Relaxed surfaces of Fe2Co5Ga (Pbam)

Miller indices refer to the conventional cell with roughly a = 4.9 Å, b = 9.6 Å, c = 3.9 Å. A slab's termination, or an adsorbate's site, needn't be the most stable one. Unless it was free, the lattice is the bulk crystal's, which may come from another functional.

A (041) slab (60 Co, 24 Fe and 12 Ga atoms, net moment 171.6 μB), relaxed in r2SCAN:
96
Lattice="4.8686 0 0 0 18.3876 0 0 0 24.4165" pbc="T T F"
Ga 0.566 4.224 6.812
Ga 1.869 13.417 6.812
Co 1.365 1.918 7.161
Fe 3.757 1.938 7.158
Co 3.004 4.228 7.173
Fe 1.969 6.486 7.221
Co 0.419 8.816 7.227
Co 2.861 8.758 7.183
Co 1.07 11.112 7.161
Fe 3.546 11.132 7.158
Co 4.299 13.422 7.173
Fe 0.465 15.68 7.221
Co 2.015 18.01 7.227
Co 4.442 17.952 7.183
Co 4.409 6.523 7.262
Co 2.894 15.717 7.262
Ga 0.363 0.849 9.14
Co 2.804 0.836 9.122
Fe 2.051 3.138 9.134
Co 4.471 3.22 9.13
Ga 2.072 10.043 9.14
Co 4.499 10.03 9.122
Fe 0.384 12.332 9.134
Co 2.832 12.413 9.13
Co 0.55 5.434 9.183
Co 2.976 5.427 9.212
Co 1.281 7.708 9.159
Fe 3.723 7.738 9.174
Co 1.884 14.628 9.183
Co 4.327 14.621 9.212
Co 1.153 16.902 9.159
Fe 3.579 16.932 9.174
Co 0.84 2.059 11.22
Co 3.261 2.055 11.188
Co 1.501 4.371 11.17
Fe 3.961 4.357 11.214
Ga 2.314 6.687 11.231
Co 4.743 6.655 11.174
Fe 0.617 8.98 11.176
Co 3.089 8.98 11.158
Co 4.042 11.249 11.188
Co 1.594 11.253 11.22
Co 0.933 13.564 11.17
Fe 3.342 13.55 11.214
Co 2.56 15.849 11.174
Ga 0.12 15.881 11.231
Fe 1.818 18.174 11.176
Co 4.214 18.174 11.158
Fe 4.252 1.016 13.24
Co 0.126 3.341 13.242
Ga 2.554 3.309 13.186
Fe 0.907 5.639 13.202
Co 3.367 5.625 13.247
Co 1.608 7.941 13.229
Co 4.028 7.937 13.196
Fe 3.051 10.21 13.24
Co 2.309 12.535 13.242
Ga 4.749 12.502 13.186
Fe 1.527 14.833 13.202
Co 3.936 14.819 13.247
Co 0.826 17.135 13.229
Co 3.275 17.131 13.196
Co 1.78 1.016 13.258
Co 0.654 10.21 13.258
Fe 1.145 2.257 15.243
Co 1.892 4.569 15.205
Co 4.319 4.562 15.233
Fe 1.289 11.451 15.243
Co 0.542 13.763 15.205
Co 2.984 13.756 15.233
Co 3.588 2.288 15.257
Co 0.398 6.776 15.287
Fe 2.818 6.858 15.283
Ga 4.506 9.147 15.276
Co 2.064 9.16 15.294
Co 3.715 11.482 15.257
Co 2.036 15.97 15.287
Fe 4.485 16.052 15.283
Ga 2.797 18.341 15.276
Co 0.37 18.354 15.294
Co 2.008 1.237 17.233
Co 4.449 1.179 17.19
Co 0.46 3.473 17.154
Fe 2.899 3.51 17.196
Co 1.865 5.768 17.243
Co 0.426 10.431 17.233
Co 2.854 10.373 17.19
Co 1.974 12.667 17.154
Fe 4.404 12.703 17.196
Co 0.57 14.962 17.243
Fe 1.112 8.057 17.258
Co 3.504 8.078 17.256
Fe 1.323 17.251 17.258
Co 3.799 17.271 17.256
Ga 4.303 5.772 17.605
Ga 3 14.966 17.605

A (201) slab (60 Co, 24 Fe and 12 Ga atoms, net moment 172.6 μB), relaxed in r2SCAN:
96
Lattice="9.2333 0 0 0 9.5864 0 0 0 25.6285" pbc="T T F"
Co 3.947 2.37 7.276
Co 8.564 2.423 7.276
Fe 6.415 1.097 7.429
Co 1.767 1.255 7.407
Co 6.383 3.538 7.407
Fe 1.799 3.696 7.429
Ga 4.226 4.874 7.433
Ga 8.843 9.505 7.433
Co 4.201 0.034 7.675
Co 8.818 4.759 7.675
Fe 6.662 5.888 7.928
Fe 2.045 8.491 7.928
Co 2.118 6.067 8.011
Co 6.734 8.313 8.011
Co 9.131 7.118 8.217
Co 4.514 7.261 8.217
Co 0.603 2.409 9.197
Co 5.22 2.385 9.197
Fe 3.006 1.176 9.42
Co 7.687 1.18 9.436
Co 3.071 3.614 9.436
Fe 7.623 3.617 9.42
Co 0.861 0.026 9.68
Ga 0.888 4.822 9.732
Co 5.477 4.768 9.68
Ga 5.505 9.557 9.732
Co 7.946 5.995 9.946
Co 3.329 8.385 9.946
Fe 3.382 5.96 10.03
Fe 7.999 8.42 10.03
Co 5.816 7.145 10.243
Co 1.2 7.234 10.243
Co 1.855 2.427 11.251
Co 6.472 2.366 11.251
Co 4.329 1.177 11.514
Fe 8.929 1.19 11.497
Fe 4.312 3.603 11.497
Co 8.946 3.616 11.514
Co 6.802 0.006 11.79
Co 2.186 4.787 11.79
Ga 6.795 4.795 11.764
Ga 2.179 9.584 11.764
Fe 0.051 5.983 12.072
Co 4.662 5.971 12.051
Co 0.045 8.409 12.051
Fe 4.668 8.397 12.072
Co 2.522 7.157 12.315
Co 7.138 7.222 12.315
Co 3.13 2.364 13.314
Co 7.747 2.429 13.314
Co 0.99 1.178 13.578
Fe 5.601 1.189 13.557
Fe 0.984 3.604 13.557
Co 5.607 3.616 13.578
Co 8.083 4.8 13.839
Co 3.466 9.58 13.839
Ga 8.09 0.002 13.865
Ga 3.473 4.791 13.865
Co 1.323 5.971 14.114
Fe 5.956 5.984 14.131
Fe 1.34 8.396 14.131
Co 5.939 8.409 14.114
Co 3.797 7.22 14.378
Co 8.414 7.16 14.378
Co 4.452 2.441 15.385
Co 9.069 2.352 15.385
Fe 2.27 1.167 15.599
Fe 6.887 3.627 15.599
Co 6.939 1.201 15.682
Co 2.323 3.592 15.682
Ga 4.764 0.029 15.896
Ga 0.147 4.764 15.896
Co 4.791 4.819 15.949
Co 0.175 9.561 15.949
Fe 2.646 5.969 16.208
Co 7.198 5.973 16.193
Co 2.581 8.407 16.193
Fe 7.262 8.411 16.208
Co 0.432 7.178 16.432
Co 5.049 7.202 16.432
Co 5.755 2.325 17.411
Co 1.138 2.468 17.411
Co 3.534 1.274 17.618
Co 8.151 3.52 17.618
Fe 8.223 1.095 17.701
Fe 3.607 3.698 17.701
Co 1.451 4.827 17.954
Co 6.068 9.553 17.954
Ga 1.426 0.081 18.196
Ga 6.043 4.712 18.196
Fe 8.47 5.89 18.199
Co 3.885 6.048 18.222
Co 8.502 8.331 18.222
Fe 3.853 8.49 18.199
Co 1.705 7.163 18.353
Co 6.322 7.216 18.353

A (010) slab (20 Co, 8 Fe and 4 Ga atoms, net moment 57.9 μB), relaxed in r2SCAN with the first 16 atoms held:
32
Lattice="3.9227 0 0 0 4.8686 0 0 0 32.1349" pbc="T T F"
Fe 0 0.866 11.863
Co 0 3.335 11.87
Co 1.961 1.76 13.112
Co 1.961 4.194 13.052
Co 0 0.9 14.293
Fe 0 3.3 14.3
Ga 1.961 0 15.478
Co 1.961 2.434 15.478
Fe 0 1.569 16.656
Co 0 3.968 16.663
Co 1.961 3.109 17.845
Co 1.961 0.675 17.905
Co 0 1.534 19.087
Fe 0 4.003 19.094
Co 1.961 0 20.272
Ga 1.961 2.434 20.272
Fe 0 2.301 7.218
Co 0 4.754 7.359
Co 1.961 3.201 8.248
Co 1.961 0.773 8.265
Co 0 1.569 9.465
Fe 0 4.009 9.549
Co 1.961 0.018 10.657
Ga 1.961 2.447 10.684
Fe 0 0.843 21.435
Co 0 3.293 21.522
Co 1.961 1.667 22.608
Co 1.961 4.101 22.604
Co 0 0.034 23.794
Fe 0 2.449 23.864
Co 1.961 1.157 24.827
Ga 1.961 3.603 25.089

A (031) slab (50 Co, 20 Fe and 10 Ga atoms, net moment 143.7 μB), relaxed in r2SCAN with the first 30 atoms held:
80
Lattice="4.8686 0 0 0 15.1786 0 0 0 26.2567" pbc="T T F"
Fe 0.866 6.799 10.786
Co 0 4.534 11.112
Ga 2.434 4.534 11.112
Co 1.534 2.265 11.432
Fe 4.003 2.269 11.437
Co 3.109 15.139 11.708
Co 0.675 15.176 11.754
Fe 1.569 12.867 12.025
Co 3.968 12.872 12.03
Ga 0 10.603 12.35
Co 2.434 10.603 12.35
Co 0.9 8.333 12.67
Fe 3.3 8.338 12.676
Co 4.194 6.029 12.947
Co 1.76 6.066 12.993
Fe 0.866 3.757 13.264
Co 3.335 3.762 13.269
Co 0 1.493 13.589
Ga 2.434 1.493 13.589
Co 1.534 14.402 13.909
Fe 4.003 14.406 13.915
Co 0.675 12.135 14.232
Co 3.109 12.097 14.185
Fe 1.569 9.826 14.502
Co 3.968 9.83 14.508
Ga 0 7.561 14.828
Co 2.434 7.561 14.828
Co 0.9 5.292 15.148
Fe 3.3 5.297 15.153
Co 4.194 2.987 15.424
Ga 0.58 1.415 7.087
Fe 2.076 3.746 7.239
Co 4.482 3.642 7.37
Co 3.01 1.506 7.459
Co 1.291 14.388 7.781
Fe 3.681 14.411 7.77
Co 1.959 12.144 8.131
Co 4.383 12.101 8.112
Ga 2.325 7.488 8.41
Fe 0.451 9.875 8.417
Co 2.888 9.908 8.452
Co 4.751 7.532 8.699
Co 1.348 5.284 8.903
Fe 3.795 5.342 8.908
Co 0.639 3.024 9.326
Co 3.033 3.022 9.314
Fe 2.005 0.752 9.543
Co 4.426 0.817 9.527
Ga 0.245 13.639 9.889
Co 2.692 13.62 9.856
Co 1.07 11.332 10.184
Fe 3.482 11.345 10.218
Co 1.836 9.055 10.524
Co 4.282 9.053 10.524
Co 3.301 6.813 10.773
Co 1.777 3.039 15.444
Fe 0.978 0.709 15.717
Co 3.424 0.731 15.76
Ga 2.521 13.609 16.043
Co 0.092 13.628 16.079
Co 1.619 11.341 16.412
Fe 4.068 11.374 16.406
Co 0.626 9.119 16.67
Co 3.078 9.1 16.664
Co 3.954 6.794 16.945
Fe 1.528 6.823 16.952
Co 2.252 4.524 17.345
Co 0.364 2.085 17.477
Ga 4.684 4.46 17.534
Fe 2.796 2.16 17.553
Co 1.815 15.112 17.847
Co 4.255 15.074 17.82
Fe 0.973 12.823 18.195
Co 3.445 12.884 18.194
Co 0.104 10.559 18.463
Co 1.576 8.361 18.774
Fe 3.995 8.364 18.783
Ga 2.545 10.653 18.775
Co 3.039 6.131 18.93
Co 0.605 6.268 19.038
